Relaxed point defects in LiSiF5 (C2/c)

Each is one defect in a periodic cell, named by the atoms that it adds and removes. Nearby atoms may have rearranged, and its site needn't be the most stable one. Unless it was free, the lattice is the bulk crystal's, which may come from another functional.

One Si vacancy (F90Li18Si17), relaxed in r2SCAN+rVV10:
125
Lattice="0.9019 -8.9952 6.1836 0.9019 8.9952 6.1836 -8.9951 0 18.8071" pbc="T T T"
F -0.129 -0.443 3.962
F -0.548 -3.067 5.44
F -0.582 3.019 5.422
Si 0.877 3.05 6.201
Si -2.897 0.147 6.27
F 0.772 -1.425 6.456
F 0.718 4.66 6.479
F -1.392 0.177 6.945
Li 0.286 -0.118 7.733
F 0.074 2.624 7.741
F 0.137 -3.441 7.751
Li 0.165 6.053 7.861
F 0.012 8.129 7.879
F -3.54 -0.112 7.957
Li -0.031 -5.923 8.24
F -2.05 -2.765 8.577
F -2.114 3.293 8.578
F -0.127 -7.623 8.971
F -0.231 -1.404 9.117
F -0.3 4.649 9.108
Si -0.604 8.784 9.237
Si -0.597 -3.012 9.306
Si -0.651 3.049 9.297
Si -4.498 0 9.404
F -0.94 -4.647 9.492
F -1.032 1.44 9.539
F -1.197 7.315 9.739
F 0.85 -3.255 10.074
F 0.779 2.799 10.06
F -3.15 -0.295 10.302
F -1.357 -8.508 10.901
F -1.37 -2.62 10.854
Li -1.538 0.21 10.939
F -1.419 3.47 10.87
Li -1.475 6.105 11.135
Li -1.5 -5.975 11.226
F 0.431 -0.311 11.395
F -3.573 -2.879 11.866
F -3.568 3.154 11.939
F 0.567 0.863 12.152
F -1.986 1.481 12.232
F -2.016 -4.537 12.287
F -1.933 7.49 12.34
Si -2.045 -2.894 12.482
Si -2.009 3.121 12.484
F -2.131 -7.2 12.726
F -2.111 -1.247 12.685
F -2.054 4.761 12.752
F -0.442 3.066 13.042
F -0.527 -2.917 13.079
F -4.546 -0.113 13.113
F -2.654 -3.158 14.142
Li -2.922 -0.092 14.132
F -2.543 2.822 14.14
Li -2.915 5.969 14.089
Li -2.944 -6.071 14.16
F -4.876 3.245 14.628
F -4.978 -2.786 14.678
F -1.189 0.192 14.792
F -3.869 7.337 15.502
F -3.883 -4.666 15.581
Si -3.631 -3.006 15.597
F -3.386 -1.351 15.612
F -3.805 1.351 15.563
Si -3.561 3.006 15.577
F -3.309 4.666 15.593
F -3.323 -7.337 15.672
F -6.002 -0.192 16.382
F -2.315 -3.245 16.546
F -2.214 2.786 16.497
F -4.648 -2.822 17.034
Li -4.269 0.092 17.042
F -4.537 3.158 17.032
Li -4.248 6.071 17.014
Li -4.276 -5.969 17.085
F -6.749 -3.066 18.132
F -2.646 0.113 18.062
F -6.664 2.917 18.095
F -5.137 -4.761 18.422
F -5.061 7.2 18.448
F -5.08 1.247 18.489
Si -5.183 -3.121 18.69
Si -5.146 2.894 18.692
F -5.258 -7.49 18.835
F -5.205 -1.481 18.942
F -5.176 4.537 18.887
F -7.759 -0.863 19.022
F -3.624 -3.154 19.235
F -3.618 2.879 19.308
F -7.622 0.311 19.779
Li -5.691 5.975 19.949
Li -5.717 -6.105 20.039
Li -5.654 -0.21 20.235
F -5.772 -3.47 20.305
F -5.821 2.62 20.321
F -5.834 8.508 20.273
F -4.042 0.295 20.873
F -7.97 -2.799 21.114
F -8.042 3.255 21.101
F -5.995 -7.315 21.435
F -6.16 -1.44 21.636
F -6.251 4.647 21.682
Si -6.587 -8.784 21.937
Si -6.54 -3.049 21.877
Si -6.595 3.012 21.869
F -6.891 -4.649 22.066
F -6.96 1.404 22.057
F -7.064 7.623 22.203
F -5.077 -3.293 22.596
F -5.141 2.765 22.597
Li -7.161 5.923 22.934
F -3.652 0.112 23.217
F -7.204 -8.129 23.296
Li -7.356 -6.053 23.313
F -7.265 -2.624 23.433
Li -7.477 0.118 23.441
F -7.329 3.441 23.423
F -5.8 -0.177 24.229
F -7.91 -4.66 24.695
F -7.964 1.425 24.718
Si -4.294 -0.147 24.905
Si -8.069 -3.05 24.973
F -6.643 3.067 25.734
F -6.61 -3.019 25.752
F -7.062 0.443 27.212
